Relaxed structures from a DFT study of these cases:
- a 2-atom Pt cluster on monolayer 1T-HfS2
- a single Pt adatom on monolayer 1T-HfS2
- a 3-atom Pt cluster on monolayer 1T-HfS2

They can include metastable forms and reference structures, such as a clean host or a free molecule. Learned potentials proposed many of the starting structures, and made any amorphous part.

A slab (Hf16PtS32), relaxed in r2SCAN+rVV10:
49
Lattice="14.534 0 0 7.267 12.5868 0 0 0 21.4" pbc="T T F"
S 3.622 2.103 1.949
S 7.277 2.104 1.948
S 12.716 11.525 1.949
S 10.938 2.114 2.019
S 14.497 2.114 2.02
S 12.717 5.245 2.042
S 5.45 5.266 1.974
S 9.116 5.269 2.019
S 16.318 5.269 2.02
S 7.267 8.391 2.001
S 10.896 8.351 2.02
S 14.539 8.351 2.021
S 18.167 8.391 2.001
S 9.066 11.527 1.976
S 16.369 11.526 1.974
S 19.985 11.538 2.001
Hf 0.004 0 3.433
Hf 10.896 -0.001 3.433
Hf 1.827 3.142 3.385
Hf 9.075 3.142 3.384
Hf 5.45 3.151 3.388
Hf 3.635 6.291 3.433
Hf 7.264 6.29 3.433
Hf 5.451 9.441 3.436
Hf 9.086 9.444 3.434
Hf 16.349 9.443 3.434
Hf 12.718 9.451 3.386
Hf 10.897 12.584 3.392
Hf 14.538 12.585 3.388
Hf 12.717 3.147 3.521
Hf 10.901 6.293 3.521
Hf 14.532 6.292 3.522
S 1.84 1.036 4.842
S 5.452 1.05 4.815
S 9.06 1.035 4.839
S 3.657 4.183 4.84
S 7.243 4.182 4.84
S 10.901 10.516 4.842
S 14.535 10.516 4.84
S 12.717 1.028 4.901
S 5.451 7.34 4.872
S 9.065 7.353 4.901
S 16.37 7.353 4.902
S 7.27 10.491 4.873
S 18.166 10.491 4.872
S 10.738 4.102 4.982
S 14.693 4.103 4.982
S 12.717 7.526 4.982
Pt 12.713 5.242 5.426

A slab (Hf16PtS32), relaxed in PBEsol:
49
Lattice="14.3895 0 0 7.1948 12.4617 0 0 0 21.1873" pbc="T T F"
S 3.584 2.085 1.901
S 7.208 2.085 1.901
S 5.396 5.217 1.929
S 8.972 11.411 1.929
S 12.591 11.408 1.901
S 16.21 11.411 1.929
S 10.834 2.094 1.979
S 14.347 2.094 1.979
S 9.029 5.22 1.979
S 12.591 5.192 2.013
S 16.152 5.22 1.978
S 7.194 8.308 1.958
S 10.786 8.263 1.979
S 14.396 8.263 1.978
S 17.987 8.308 1.957
S 19.786 11.423 1.957
Hf 5.396 3.12 3.348
Hf 10.788 12.459 3.348
Hf 14.393 12.46 3.348
Hf 0.005 -0.001 3.398
Hf 10.787 -0.001 3.399
Hf 1.808 3.11 3.35
Hf 8.985 3.111 3.352
Hf 3.6 6.227 3.398
Hf 7.191 6.227 3.399
Hf 5.396 9.346 3.402
Hf 8.995 9.351 3.398
Hf 12.591 9.357 3.35
Hf 16.186 9.351 3.398
Hf 12.591 3.113 3.495
Hf 10.79 6.232 3.495
Hf 14.391 6.232 3.494
S 1.825 1.023 4.813
S 5.396 1.038 4.783
S 8.967 1.023 4.813
S 3.623 4.139 4.812
S 7.168 4.139 4.813
S 5.396 7.266 4.847
S 7.197 10.386 4.847
S 10.792 10.415 4.813
S 14.39 10.415 4.812
S 17.984 10.386 4.847
S 12.591 1.011 4.878
S 8.97 7.283 4.878
S 16.212 7.283 4.877
S 10.624 4.057 4.963
S 14.556 4.058 4.962
S 12.592 7.462 4.962
Pt 12.589 5.192 5.406

A slab (Hf16PtS32), relaxed in rev-vdW-DF2:
49
Lattice="14.5171 0 0 7.2586 12.5722 0 0 0 21.3752" pbc="T T F"
S 3.619 2.101 1.923
S 7.269 2.102 1.923
S 12.702 11.512 1.923
S 10.932 2.112 2.006
S 14.472 2.112 2.006
S 12.702 5.238 2.042
S 5.444 5.264 1.956
S 9.11 5.269 2.006
S 16.295 5.269 2.005
S 10.88 8.334 2.006
S 14.525 8.334 2.005
S 7.258 8.382 1.986
S 18.147 8.382 1.985
S 9.051 11.512 1.956
S 16.354 11.512 1.956
S 19.961 11.523 1.986
Hf 0.004 0 3.43
Hf 10.883 -0.001 3.43
Hf 1.827 3.136 3.371
Hf 5.444 3.148 3.377
Hf 9.062 3.137 3.373
Hf 3.631 6.283 3.43
Hf 7.256 6.282 3.43
Hf 5.444 9.429 3.435
Hf 9.075 9.433 3.43
Hf 12.703 9.443 3.371
Hf 16.33 9.433 3.43
Hf 10.884 12.57 3.378
Hf 14.521 12.57 3.377
Hf 12.702 3.144 3.531
Hf 10.888 6.286 3.531
Hf 14.515 6.285 3.53
S 1.842 1.034 4.845
S 5.444 1.048 4.817
S 9.046 1.034 4.845
S 3.654 4.174 4.844
S 7.233 4.174 4.845
S 10.89 10.507 4.845
S 14.515 10.507 4.844
S 12.703 1.022 4.915
S 5.444 7.33 4.883
S 9.051 7.347 4.915
S 16.354 7.347 4.914
S 7.262 10.479 4.883
S 18.143 10.479 4.883
S 10.712 4.089 4.996
S 14.692 4.091 4.995
S 12.703 7.535 4.995
Pt 12.7 5.237 5.457

A slab (Hf16Pt2S32), relaxed in r2SCAN+rVV10:
50
Lattice="14.534 0 0 7.267 12.5868 0 0 0 21.4" pbc="T T F"
S 16.363 5.321 1.847
S 12.69 5.209 1.946
S 14.515 8.438 1.865
S 18.19 8.403 1.88
S 16.382 11.583 1.899
S 14.535 2.049 1.988
S 10.929 2.137 1.995
S 7.209 2.156 2.037
S 5.455 5.164 2.019
S 9.075 5.232 1.973
S 7.301 8.391 1.962
S 10.878 8.412 1.952
S 20.064 11.586 2.02
S 3.644 2.049 2.096
S 12.613 11.613 2.07
S 9.129 11.65 2.18
Hf 16.285 3.283 3.212
Hf 7.259 0.019 3.344
Hf 14.499 6.373 3.269
Hf 18.192 6.362 3.323
Hf 16.351 9.467 3.33
Hf 10.877 0.015 3.357
Hf 9.059 3.138 3.43
Hf 7.256 6.27 3.399
Hf 10.9 6.297 3.38
Hf 5.454 9.447 3.353
Hf 9.095 9.416 3.432
Hf 12.718 9.479 3.372
Hf 12.716 3.151 3.5
Hf 5.367 3.119 3.644
Hf 7.263 12.543 3.59
Hf 3.607 0.034 3.758
S 16.334 7.39 4.74
S 9.103 1.037 4.829
S 14.563 4.387 4.842
S 9.085 7.323 4.846
S 12.739 7.345 4.779
S 5.431 7.362 4.805
S 14.568 10.477 4.781
S 18.151 10.478 4.777
S 7.301 4.226 4.911
S 10.904 4.227 4.869
S 7.213 10.375 4.892
S 10.948 10.352 4.917
S 5.662 0.983 5.008
S 12.589 1.027 4.974
S 3.673 4.419 4.967
Pt 14.703 2.075 5.314
Pt 2.892 2.276 5.339
S 1.82 0.281 5.619

A slab (Hf16Pt2S32), relaxed in r2SCAN+rVV10:
50
Lattice="14.534 0 0 7.267 12.5868 0 0 0 21.4" pbc="T T F"
S 16.422 5.217 1.848
S 3.663 2.059 1.87
S 7.318 2.102 1.901
S 14.494 2.09 1.948
S 5.473 5.257 1.881
S 10.949 2.099 1.991
S 9.164 5.291 2.014
S 12.676 5.269 1.988
S 7.283 8.42 1.964
S 18.098 8.436 2.024
S 9.088 11.506 1.955
S 16.369 11.454 2.039
S 19.968 11.537 1.975
S 14.5 8.421 2.093
S 12.734 11.412 2.062
S 11.016 8.379 2.178
Hf 14.617 6.169 3.211
Hf 1.867 3.082 3.28
Hf 5.472 3.134 3.33
Hf 3.708 6.283 3.324
Hf 14.545 12.567 3.342
Hf 9.082 3.119 3.355
Hf 7.277 6.293 3.357
Hf 19.958 9.443 3.401
Hf 9.067 9.461 3.437
Hf 7.27 12.584 3.384
Hf 10.934 12.57 3.371
Hf 18.145 12.568 3.43
Hf 12.72 3.137 3.493
Hf 10.86 6.309 3.581
Hf 12.728 9.41 3.75
Hf 16.28 9.38 3.653
S 3.67 4.164 4.741
S 1.836 1.063 4.784
S 5.455 1.084 4.781
S 9.084 1.075 4.826
S 14.712 4.119 4.844
S 7.253 4.187 4.779
S 5.46 7.318 4.807
S 7.253 10.502 4.849
S 12.745 1.04 4.87
S 8.964 7.35 4.894
S 18.21 10.504 4.911
S 10.81 10.599 4.924
S 10.819 4.098 4.964
S 16.564 7.262 4.968
S 14.58 10.711 5.008
Pt 12.789 5.402 5.315
Pt 14.321 7.678 5.332
S 12.059 7.723 5.603

A slab (Hf16Pt2S32), relaxed in PBEsol:
50
Lattice="14.3895 0 0 7.1948 12.4617 0 0 0 21.1873" pbc="T T F"
S 3.624 2.035 1.829
S 5.416 5.203 1.834
S 16.261 5.16 1.804
S 7.252 2.076 1.858
S 14.347 2.07 1.911
S 7.206 8.336 1.915
S 8.997 11.396 1.908
S 19.767 11.423 1.934
S 10.851 2.078 1.956
S 9.073 5.235 1.963
S 12.554 5.213 1.95
S 17.91 8.358 1.983
S 12.603 11.294 2.019
S 16.21 11.331 2.002
S 10.912 8.303 2.12
S 14.358 8.343 2.056
Hf 14.482 6.113 3.181
Hf 1.846 3.054 3.251
Hf 5.419 3.1 3.288
Hf 8.988 3.081 3.324
Hf 3.67 6.219 3.29
Hf 7.204 6.229 3.315
Hf 10.825 12.449 3.344
Hf 14.4 12.43 3.311
Hf 7.197 12.459 3.349
Hf 19.755 9.346 3.365
Hf 8.97 9.369 3.39
Hf 17.966 12.444 3.401
Hf 12.596 3.108 3.47
Hf 10.745 6.248 3.524
Hf 16.119 9.288 3.629
Hf 12.592 9.325 3.705
S 3.64 4.122 4.716
S 7.181 4.145 4.75
S 12.622 1.025 4.85
S 1.815 1.052 4.763
S 5.402 1.072 4.755
S 8.995 1.065 4.806
S 14.581 4.084 4.831
S 5.409 7.244 4.78
S 7.183 10.394 4.82
S 10.714 4.064 4.937
S 16.401 7.172 4.941
S 8.876 7.278 4.86
S 18.037 10.399 4.892
S 10.69 10.488 4.896
S 14.441 10.618 4.998
Pt 12.667 5.372 5.278
Pt 14.18 7.648 5.302
S 11.92 7.664 5.569

A slab (Hf16Pt2S32), relaxed in rev-vdW-DF2:
50
Lattice="14.5171 0 0 7.2586 12.5722 0 0 0 21.3752" pbc="T T F"
S 3.658 2.053 1.842
S 16.398 5.214 1.831
S 7.311 2.098 1.869
S 14.47 2.088 1.934
S 5.465 5.253 1.855
S 7.273 8.413 1.945
S 9.075 11.491 1.935
S 10.948 2.098 1.976
S 9.16 5.29 1.995
S 12.662 5.264 1.989
S 18.07 8.432 2.011
S 12.716 11.388 2.042
S 16.356 11.431 2.022
S 19.946 11.523 1.959
S 14.483 8.412 2.093
S 11.01 8.368 2.17
Hf 14.603 6.162 3.222
Hf 1.867 3.076 3.266
Hf 5.467 3.129 3.313
Hf 9.069 3.112 3.337
Hf 3.705 6.275 3.314
Hf 7.269 6.285 3.344
Hf 14.528 12.549 3.322
Hf 19.933 9.431 3.397
Hf 9.054 9.45 3.43
Hf 7.261 12.57 3.38
Hf 10.923 12.555 3.361
Hf 18.124 12.553 3.426
Hf 12.706 3.133 3.505
Hf 10.844 6.301 3.587
Hf 16.261 9.369 3.664
Hf 12.712 9.403 3.759
S 3.671 4.155 4.742
S 1.836 1.063 4.788
S 5.451 1.084 4.778
S 9.07 1.075 4.826
S 7.244 4.179 4.776
S 5.456 7.307 4.812
S 12.732 1.033 4.884
S 14.714 4.107 4.861
S 8.944 7.343 4.904
S 7.245 10.489 4.857
S 18.195 10.495 4.925
S 10.789 10.593 4.933
S 10.79 4.083 4.976
S 16.562 7.249 4.987
S 14.568 10.719 5.021
Pt 12.772 5.395 5.336
Pt 14.304 7.684 5.356
S 12.023 7.733 5.627

A slab (Hf16Pt3S32), relaxed in r2SCAN+rVV10:
51
Lattice="14.534 0 0 7.267 12.5868 0 0 0 21.4" pbc="T T F"
S 18.175 8.35 1.748
S 5.465 5.177 1.83
S 16.334 5.175 1.835
S 14.52 8.35 1.803
S 7.281 8.355 1.812
S 9.134 5.201 1.93
S 12.663 5.2 1.931
S 10.903 8.371 1.892
S 7.271 1.993 2.021
S 14.533 2.003 2.016
S 10.901 2.088 1.958
S 16.268 11.596 1.96
S 20.065 11.594 1.957
S 3.629 1.866 2.213
S 9.263 11.599 2.302
S 12.547 11.605 2.297
Hf 7.237 6.213 3.245
Hf 14.565 6.214 3.244
Hf 16.395 9.399 3.184
Hf 19.941 9.404 3.189
Hf 5.435 3.112 3.35
Hf 3.634 6.252 3.268
Hf 9.011 9.346 3.28
Hf 12.799 9.35 3.274
Hf 18.164 12.56 3.349
Hf 1.832 3.113 3.359
Hf 9.074 3.116 3.404
Hf 12.723 3.119 3.407
Hf 10.897 6.288 3.441
Hf 7.313 12.558 3.588
Hf 14.484 12.555 3.612
Hf 10.908 12.539 4.197
S 5.421 7.315 4.662
S 16.375 7.309 4.664
S 18.166 10.399 4.688
S 7.276 4.245 4.781
S 10.897 4.193 4.845
S 14.518 4.247 4.786
S 3.634 4.252 4.764
S 8.97 7.267 4.847
S 12.818 7.274 4.844
S 7.048 10.346 4.847
S 14.763 10.335 4.844
S 9.144 1.035 4.88
S 12.658 1.03 4.872
S 1.638 1.303 5.067
S 5.618 1.322 5.071
Pt 10.903 8.681 5.202
Pt 9.174 10.705 5.624
Pt 12.647 10.7 5.622
S 10.912 11.726 6.622

A slab (Hf16Pt3S32), relaxed in r2SCAN+rVV10:
51
Lattice="14.534 0 0 7.267 12.5868 0 0 0 21.4" pbc="T T F"
S 3.641 2.127 1.934
S 10.872 2.09 1.934
S 14.489 2.102 1.886
S 7.288 8.37 1.934
S 20.002 11.498 1.885
S 9.109 11.574 1.885
S 7.233 2.13 1.971
S 9.074 5.199 1.971
S 5.495 5.258 1.972
S 12.671 5.273 1.969
S 16.369 5.286 1.96
S 18.166 8.336 1.971
S 10.928 8.356 1.958
S 14.534 8.391 1.96
S 16.307 11.532 1.96
S 12.766 11.564 1.969
Hf 12.731 3.137 3.331
Hf 16.324 3.167 3.303
Hf 9.113 9.453 3.303
Hf 19.986 9.458 3.328
Hf 10.885 12.579 3.329
Hf 18.163 12.554 3.304
Hf 0.001 0.001 3.368
Hf 9.074 3.06 3.406
Hf 5.38 3.198 3.406
Hf 7.347 6.328 3.407
Hf 14.522 6.294 3.39
Hf 16.358 9.43 3.391
Hf 12.723 9.45 3.39
Hf 7.262 0.053 3.49
Hf 3.683 6.269 3.493
Hf 10.856 6.264 3.489
S 1.802 1.049 4.763
S 12.724 1.036 4.764
S 14.509 4.175 4.791
S 16.341 7.334 4.848
S 12.714 7.355 4.847
S 7.274 10.501 4.763
S 10.895 10.52 4.79
S 14.546 10.485 4.848
S 18.198 10.478 4.791
S 5.397 0.984 4.911
S 9.217 0.96 4.886
S 3.489 4.123 4.887
S 10.982 4.183 4.911
S 5.423 7.419 4.912
S 9.095 7.504 4.885
Pt 6.968 2.627 5.423
Pt 8.772 4.719 5.423
Pt 6.058 5.235 5.422
S 7.267 4.194 7.141

A slab (Hf16Pt3S32), relaxed in PBEsol:
51
Lattice="14.3895 0 0 7.1948 12.4617 0 0 0 21.1873" pbc="T T F"
S 3.577 2.076 1.879
S 7.18 2.082 1.852
S 10.803 2.06 1.878
S 14.374 2.074 1.888
S 5.408 5.203 1.852
S 8.996 5.177 1.852
S 12.562 5.223 1.937
S 16.203 5.226 1.933
S 7.204 8.326 1.879
S 10.814 8.278 1.934
S 14.389 8.308 1.945
S 17.975 8.268 1.937
S 8.999 11.438 1.888
S 12.631 11.433 1.937
S 16.151 11.42 1.933
S 19.796 11.411 1.887
Hf 5.349 3.128 3.275
Hf 9.006 3.069 3.275
Hf 12.616 3.113 3.321
Hf 16.187 3.136 3.309
Hf 7.229 6.265 3.274
Hf 9.012 9.338 3.31
Hf 19.775 9.369 3.322
Hf 10.778 12.441 3.321
Hf 17.97 12.45 3.309
Hf 0 0 3.384
Hf 7.187 0.054 3.44
Hf 3.648 6.211 3.44
Hf 10.749 6.197 3.441
Hf 14.386 6.229 3.379
Hf 16.192 9.344 3.379
Hf 12.591 9.351 3.379
S 1.807 1.042 4.774
S 12.583 1.044 4.773
S 14.382 4.139 4.793
S 12.573 7.266 4.836
S 16.2 7.256 4.835
S 7.194 10.376 4.774
S 10.783 10.399 4.793
S 14.395 10.402 4.836
S 18.004 10.386 4.793
S 5.334 1.026 4.859
S 9.093 1.022 4.865
S 3.533 4.076 4.865
S 10.835 4.106 4.859
S 5.415 7.33 4.859
S 8.957 7.364 4.865
Pt 7.085 2.552 5.293
Pt 8.638 4.86 5.293
Pt 5.862 5.051 5.293
S 7.194 4.154 6.991

A slab (Hf16Pt3S32), relaxed in rev-vdW-DF2:
51
Lattice="14.5171 0 0 7.2586 12.5722 0 0 0 21.3752" pbc="T T F"
S 3.642 2.123 1.911
S 10.857 2.092 1.911
S 14.478 2.106 1.856
S 16.353 5.286 1.946
S 10.919 8.339 1.946
S 7.277 8.357 1.911
S 16.28 11.519 1.946
S 19.972 11.486 1.855
S 9.102 11.553 1.855
S 7.226 2.125 1.963
S 9.063 5.196 1.963
S 5.486 5.251 1.963
S 12.654 5.275 1.955
S 18.139 8.321 1.956
S 14.517 8.381 1.951
S 12.759 11.548 1.955
Hf 0 0 3.348
Hf 12.725 3.132 3.317
Hf 16.313 3.164 3.29
Hf 9.1 9.435 3.29
Hf 19.959 9.454 3.315
Hf 18.138 12.546 3.29
Hf 10.867 12.558 3.316
Hf 9.07 3.059 3.403
Hf 5.373 3.188 3.403
Hf 7.332 6.325 3.404
Hf 14.507 6.285 3.391
Hf 12.706 9.439 3.391
Hf 16.339 9.421 3.391
Hf 7.252 0.053 3.5
Hf 3.679 6.265 3.501
Hf 10.845 6.254 3.5
S 1.796 1.043 4.759
S 12.715 1.034 4.76
S 14.495 4.165 4.795
S 7.264 10.495 4.759
S 10.877 10.509 4.795
S 18.18 10.47 4.795
S 5.372 0.979 4.924
S 9.22 0.961 4.902
S 3.481 4.107 4.902
S 10.983 4.164 4.925
S 12.699 7.346 4.864
S 16.323 7.325 4.865
S 5.421 7.43 4.925
S 9.075 7.504 4.902
S 14.529 10.474 4.865
Pt 6.992 2.606 5.433
Pt 8.764 4.752 5.433
Pt 6.019 5.213 5.432
S 7.258 4.19 7.16
